Relaxed crystal structures

AgFeO2 (R-3m), relaxed in r2SCAN+U+rVV10:
{"group": "R-3m", "cell": {"a": 3.032, "c": 18.605}, "sites": [["Ag", "3a", 0, 0, 0], ["Fe", "3b", 0, 0, 0.5], ["O", "6c", 0, 0, 0.1118]]}

Sr3Fe2O6 (I4/mmm), relaxed in r2SCAN+U+rVV10:
{"group": "I4/mmm", "cell": {"a": 3.886, "c": 19.934}, "sites": [["Sr", "2b", 0, 0, 0.5], ["Sr", "4e", 0, 0, 0.3195], ["Fe", "4e", 0, 0, 0.102], ["O", "8g", 0, 0.5, 0.0841], ["O", "4e", 0, 0, 0.1967]]}

Sr3Fe2O5 (Immm), relaxed in r2SCAN+U+rVV10:
{"group": "Immm", "cell": {"a": 3.478, "b": 3.96, "c": 20.885}, "sites": [["Sr", "2c", 0.5, 0.5, 0], ["Sr", "4i", 0, 0, 0.3122], ["Fe", "4i", 0, 0, 0.0964], ["O", "2a", 0, 0, 0], ["O", "4j", 0, 0.5, 0.0955], ["O", "4i", 0, 0, 0.1928]]}

Sr2FeO4 (I4/mmm), relaxed in r2SCAN+U+rVV10:
{"group": "I4/mmm", "cell": {"a": 3.839, "c": 12.397}, "sites": [["Sr", "4e", 0, 0, 0.3568], ["Fe", "2a", 0, 0, 0], ["O", "4c", 0, 0.5, 0], ["O", "4e", 0, 0, 0.1572]]}

Sr4FeO5 (Pmmm), relaxed in r2SCAN+U+rVV10:
{"group": "Pmmm", "cell": {"a": 3.549, "b": 3.805, "c": 23.393}, "sites": [["Sr", "1f", 0.5, 0.5, 0], ["Sr", "2t", 0.5, 0.5, 0.1717], ["Sr", "2q", 0, 0, 0.2821], ["Sr", "2t", 0.5, 0.5, 0.3909], ["Sr", "1c", 0, 0, 0.5], ["Fe", "2q", 0, 0, 0.0878], ["O", "1a", 0, 0, 0], ["O", "2r", 0, 0.5, 0.0871], ["O", "2q", 0, 0, 0.1757], ["O", "2t", 0.5, 0.5, 0.2813], ["O", "2q", 0, 0, 0.3911], ["O", "1h", 0.5, 0.5, 0.5]]}

Sr4FeO5 (Pmmm), relaxed in r2SCAN+rVV10:
{"group": "Pmmm", "cell": {"a": 3.564, "b": 3.782, "c": 23.338}, "sites": [["Sr", "1f", 0.5, 0.5, 0], ["Sr", "2t", 0.5, 0.5, 0.1704], ["Sr", "2q", 0, 0, 0.2814], ["Sr", "2t", 0.5, 0.5, 0.3905], ["Sr", "1c", 0, 0, 0.5], ["Fe", "2q", 0, 0, 0.0871], ["O", "1a", 0, 0, 0], ["O", "2r", 0, 0.5, 0.0864], ["O", "2q", 0, 0, 0.1746], ["O", "2t", 0.5, 0.5, 0.2806], ["O", "2q", 0, 0, 0.3907], ["O", "1h", 0.5, 0.5, 0.5]]}

Ba4FeO5 (Pmmm), relaxed in r2SCAN+U+rVV10:
{"group": "Pmmm", "cell": {"a": 3.846, "b": 3.999, "c": 24.508}, "sites": [["Ba", "1f", 0.5, 0.5, 0], ["Ba", "2t", 0.5, 0.5, 0.1637], ["Ba", "2q", 0, 0, 0.2759], ["Ba", "2t", 0.5, 0.5, 0.3879], ["Ba", "1c", 0, 0, 0.5], ["Fe", "2q", 0, 0, 0.0831], ["O", "1a", 0, 0, 0], ["O", "2r", 0, 0.5, 0.0831], ["O", "2q", 0, 0, 0.1655], ["O", "2t", 0.5, 0.5, 0.2761], ["O", "2q", 0, 0, 0.3878], ["O", "1h", 0.5, 0.5, 0.5]]}

Ca7Fe2O10 (R-3m), relaxed in r2SCAN+U+rVV10:
{"group": "R-3m", "cell": {"a": 3.389, "c": 75.52}, "sites": [["Ca", "3a", 0, 0, 0], ["Ca", "6c", 0, 0, 0.3698], ["Ca", "6c", 0, 0, 0.2604], ["Ca", "6c", 0, 0, 0.1095], ["Fe", "6c", 0, 0, 0.1838], ["O", "6c", 0, 0, 0.3151], ["O", "6c", 0, 0, 0.0547], ["O", "6c", 0, 0, 0.4245], ["O", "6c", 0, 0, 0.2076], ["O", "6c", 0, 0, 0.1546]]}

Ca4FeO5 (R-3m), relaxed in r2SCAN+U+rVV10:
{"group": "R-3m", "cell": {"a": 3.328, "c": 80.283}, "sites": [["Ca", "6c", 0, 0, 0.0453], ["Ca", "6c", 0, 0, 0.2534], ["Ca", "6c", 0, 0, 0.448], ["Ca", "6c", 0, 0, 0.1493], ["Fe", "6c", 0, 0, 0.3476], ["O", "3a", 0, 0, 0], ["O", "6c", 0, 0, 0.3051], ["O", "6c", 0, 0, 0.396], ["O", "6c", 0, 0, 0.0973], ["O", "6c", 0, 0, 0.2014], ["O", "3b", 0, 0, 0.5]]}

Ca4FeO5 (R-3m), relaxed in r2SCAN+rVV10:
{"group": "R-3m", "cell": {"a": 3.322, "c": 79.889}, "sites": [["Ca", "3a", 0, 0, 0], ["Ca", "6c", 0, 0, 0.3953], ["Ca", "6c", 0, 0, 0.0969], ["Ca", "6c", 0, 0, 0.2016], ["Ca", "3b", 0, 0, 0.5], ["Fe", "6c", 0, 0, 0.3023], ["O", "6c", 0, 0, 0.3505], ["O", "6c", 0, 0, 0.0448], ["O", "6c", 0, 0, 0.2539], ["O", "6c", 0, 0, 0.4476], ["O", "6c", 0, 0, 0.1492]]}

Ca4FeO5 (C2/m), relaxed in r2SCAN+U+rVV10:
{"group": "C2/m", "cell": {"a": 10.383, "b": 4.729, "c": 7.331, "beta": 134.18}, "sites": [["Ca", "4i", 0.206, 0, 0.6063], ["Ca", "4i", 0.4005, 0, 0.1976], ["Fe", "2a", 0, 0, 0], ["O", "2b", 0, 0.5, 0], ["O", "4i", 0.0911, 0, 0.8122], ["O", "4i", 0.2985, 0, 0.396]]}

Ca4FeO5 (R-3m), relaxed in r2SCAN+U+rVV10:
{"group": "R-3m", "cell": {"a": 3.329, "c": 40.016}, "sites": [["Fe", "3a", 0, 0, 0], ["Ca", "6c", 0, 0, 0.3956], ["Ca", "6c", 0, 0, 0.2014], ["O", "6c", 0, 0, 0.3052], ["O", "6c", 0, 0, 0.0971], ["O", "3b", 0, 0, 0.5]]}
